Relaxed surfaces of UPtGa (P-62m)

Miller indices refer to the conventional cell with roughly a = 7.1 Å, c = 4.1 Å. A slab's termination, or an adsorbate's site, needn't be the most stable one. Unless it was free, the lattice is the bulk crystal's, which may come from another functional.

A (11-21) slab (12 Ga, 12 Pt and 12 U atoms, net moment 0.5 μB), relaxed in r2SCAN with the first 18 atoms held:
36
Lattice="8.2079 0 0 1.0684 8.138 0 0 0 24.8474" pbc="T T F"
Pt 8.202 0.007 10.448
Ga 6.449 2.005 10.394
U 4.382 4.36 10.879
Ga 1.338 5.583 11.13
Ga 3.566 7.538 11.13
U 1.289 2.447 11.565
U 6.682 7.179 11.565
Pt 4.1 1.553 11.77
Pt 7.203 4.275 11.77
Pt 3.078 5.848 13.132
Ga 1.324 7.846 13.078
U 6.398 2.063 13.563
Ga 3.354 3.286 13.814
Ga 5.582 5.241 13.814
U 3.304 0.15 14.248
U 8.697 4.881 14.248
Pt 1.01 1.978 14.454
Pt 7.184 7.394 14.454
Ga 4.435 4.3 7.77
Pt 6.081 2.425 7.999
U 2.381 6.642 8.282
Ga 0.385 1.707 8.368
Ga 7.533 7.978 8.368
U 3.527 1.259 8.831
U 7.569 4.805 8.831
Pt 2.116 3.816 9.059
Pt 5.218 6.536 9.059
Pt 5.11 3.531 15.779
Ga 3.31 5.583 15.907
U 1.263 7.916 16.213
Ga 5.453 1.056 16.636
Ga 7.519 2.869 16.636
U 2.555 2.665 16.873
Pt 0.864 5.024 16.933
U 6.301 5.952 16.873
Pt 4.182 7.935 16.933

A (11-20) slab (18 Ga, 18 Pt and 18 U atoms, net moment 9.9 μB), relaxed in r2SCAN with the first 18 atoms held:
54
Lattice="8.1342 0 0 0 12.3401 0 0 0 25.1557" pbc="T T F"
Ga 2.034 1.482 11.282
Ga 6.101 1.482 11.282
Ga 2.034 10.858 11.282
Ga 6.101 10.858 11.282
Pt 2.034 4.106 12.133
Pt 6.101 4.106 12.133
Pt 2.034 8.234 12.133
Pt 6.101 8.234 12.133
Pt 0 0 12.16
Pt 4.067 0 12.16
U 0 6.17 12.734
U 4.067 6.17 12.734
U 0 2.583 13.646
U 4.067 2.583 13.646
U 0 9.757 13.646
U 4.067 9.757 13.646
Ga 2.034 0 13.874
Ga 6.101 0 13.874
Ga 2.035 4.753 7.902
Ga 6.099 4.753 7.902
Ga 2.035 7.587 7.902
Ga 6.099 7.587 7.902
Pt 2.043 2.168 8.725
Pt 6.091 2.168 8.725
Pt 0 6.17 8.691
Pt 4.067 6.17 8.707
Pt 2.043 10.172 8.725
Pt 6.091 10.172 8.725
U 0 0 9.078
U 4.067 0 9.061
U 0 3.574 10.073
U 4.067 3.578 10.066
U 0 8.766 10.073
U 4.067 8.762 10.066
Ga 2.034 6.17 10.394
Ga 6.1 6.17 10.394
Ga 2.036 4.66 14.846
Ga 6.098 4.66 14.846
Ga 2.036 7.68 14.846
Ga 6.098 7.68 14.846
Pt 0 6.17 15.558
Pt 4.067 6.17 15.558
Pt 2.033 2.112 15.808
Pt 6.101 2.112 15.808
Pt 2.033 10.228 15.808
Pt 6.101 10.228 15.808
U 0 0 16.192
U 4.067 0 16.194
U 0 3.738 17.168
U 4.067 3.736 17.172
U 0 8.602 17.168
U 4.067 8.604 17.172
Ga 2.035 6.17 17.353
Ga 6.099 6.17 17.353

A (20-21) slab (30 Ga, 30 Pt and 30 U atoms, net moment 0.8 μB), relaxed in r2SCAN with the first 28 atoms held:
90
Lattice="10.8259 0 0 4.7142 13.4569 0 0 0 27.7254" pbc="T T F"
U 10.515 2.317 11.811
Pt 8.59 4.565 11.804
U 12.872 9.046 11.811
Pt 10.947 11.293 11.804
Ga 2.616 1.058 12.632
Ga 4.973 7.787 12.632
U 5.704 0.222 13.47
Pt 8.59 0.78 13.451
U 8.061 6.95 13.47
Pt 10.947 7.508 13.451
Ga 4.326 3.194 13.827
Ga 6.683 9.922 13.827
Pt 1.667 3.216 13.877
Ga 10.386 4.847 13.911
U 2.648 6.029 13.87
Pt 4.024 9.944 13.877
Ga 12.743 11.575 13.911
U 5.005 12.758 13.87
U 7.459 3.388 14.272
Pt 5.535 5.635 14.265
U 9.816 10.116 14.272
Pt 7.892 12.364 14.265
Ga 10.386 2.129 15.093
Ga 12.743 8.857 15.093
U 2.648 1.292 15.931
Pt 5.535 1.85 15.912
U 5.005 8.021 15.931
Pt 7.892 8.579 15.912
Ga 13.688 12.49 7.963
U 3.161 4.7 8.642
Ga 10.525 0.995 8.747
U 5.675 11.364 8.651
Pt 6.103 5.244 8.772
Ga 12.84 7.788 8.845
Pt 8.525 11.972 8.78
Ga 5.688 2.569 8.948
U 8.668 3.788 8.941
Ga 8.087 9.277 8.926
U 11.111 10.637 8.906
Pt 7.873 0.972 9.132
Pt 10.32 7.885 9.209
Pt 13.963 10.199 9.245
U 2.789 1.252 9.391
Pt 11.569 3.36 9.409
U 5.08 7.972 9.392
Ga 8.062 6.737 9.979
Ga 5.667 0.008 10.068
U 11.12 5.841 10.991
Pt 3.194 6.404 10.994
Pt 5.562 13.152 10.983
U 13.496 12.552 11.11
Ga 7.364 2.144 11.398
U 5.701 4.964 11.426
Pt 7.08 8.841 11.433
Ga 9.703 8.896 11.435
U 8.046 11.671 11.433
Pt 4.738 2.13 11.458
Ga 2.624 3.748 11.478
Ga 4.975 10.458 11.466
U 8.064 0.345 16.298
Ga 12.052 4.232 16.275
Pt 9.407 4.264 16.312
Ga 7.359 5.93 16.339
U 10.409 7.085 16.291
Pt 11.755 10.996 16.301
Ga 14.42 10.98 16.285
Ga 9.731 12.674 16.299
U 4.339 4.422 16.626
Pt 2.432 6.704 16.734
U 6.706 11.167 16.73
Pt 4.809 13.426 16.731
Ga 7.351 3.188 17.676
Ga 9.656 9.989 17.728
Pt 4.742 9.526 18.326
U 10.399 2.333 18.363
Pt 2.484 2.901 18.441
U 12.695 9.096 18.355
Pt 8.626 12.271 18.524
Pt 6.212 5.345 18.591
U 5.022 1.472 18.829
Ga 8.885 5.227 18.798
U 7.304 8.081 18.78
Ga 11.313 11.98 18.795
Ga 1.891 0.315 18.916
Pt 7.911 0.835 18.954
Ga 4.146 7.005 18.986
Pt 10.188 7.639 18.957
U 12.035 5.402 19.081
U 14.67 12.129 19.141
Ga 4.125 4.523 19.749

A (10-10) slab (24 Ga, 24 Pt and 24 U atoms, net moment 0.4 μB), relaxed in r2SCAN with the first 28 atoms held:
72
Lattice="8.2079 0 0 0.1468 14.1307 0 0 0 27.7852" pbc="T T F"
U 3.598 2.053 12.401
Ga 0.483 2.616 12.392
Pt 6.187 3.529 12.409
U 1.583 5.585 12.401
Ga 6.675 6.149 12.392
Pt 4.171 7.062 12.409
U 7.776 9.118 12.401
Ga 4.66 9.682 12.392
Pt 2.156 10.595 12.409
U 5.761 12.651 12.401
Ga 2.645 13.214 12.392
Pt 8.349 14.127 12.409
Ga 6.449 1.338 13.893
Ga 4.433 4.87 13.893
Ga 2.418 8.403 13.893
Ga 0.403 11.936 13.893
Pt 2.085 3.531 14.444
Pt 8.278 7.063 14.444
Pt 6.262 10.596 14.444
Pt 4.247 14.129 14.444
U 1.289 0.735 14.989
U 7.482 4.268 14.989
U 5.466 7.801 14.989
U 3.451 11.333 14.989
U 4.382 2.5 15.997
U 2.367 6.033 15.997
U 0.352 9.565 15.997
U 6.545 13.098 15.997
Ga 1.262 3.141 7.781
Ga 7.48 6.581 7.783
Pt 7.342 1.833 8.498
Pt 5.283 5.368 8.49
Pt 3.149 8.779 8.494
Pt 1.141 12.342 8.5
U 2.371 6.016 8.713
U 4.451 2.574 8.808
U 0.44 9.56 8.804
U 6.669 13.186 8.905
U 1.356 0.73 9.825
U 5.481 7.838 9.825
U 3.482 11.323 9.807
U 7.492 4.298 9.882
Pt 4.149 0.01 10.299
Pt 2.147 3.563 10.334
Pt 0.12 7.098 10.347
Pt 6.289 10.608 10.315
Ga 4.407 4.885 10.939
Ga 6.439 1.352 10.954
Ga 2.412 8.377 10.97
Ga 0.398 11.915 10.985
Pt 7.206 1.777 16.631
Pt 5.184 5.303 16.615
Pt 3.18 8.827 16.597
Pt 1.165 12.377 16.613
Ga 7.503 6.631 17.044
Ga 5.498 10.145 17.036
Ga 3.464 13.673 17.137
Ga 1.289 3.092 17.156
Pt 3.214 1.829 18.328
Pt 1.179 5.346 18.405
Pt 5.343 12.424 18.395
Pt 7.326 8.863 18.495
U 0.511 0.298 18.596
U 6.658 3.837 18.636
U 2.689 10.867 18.611
Ga 5.521 0.788 18.667
Ga 3.479 4.333 18.676
U 4.676 7.346 18.652
Ga 1.546 7.935 18.666
Ga 7.776 11.434 18.658
Ga 7.617 6.642 19.768
Ga 5.575 10.249 19.765
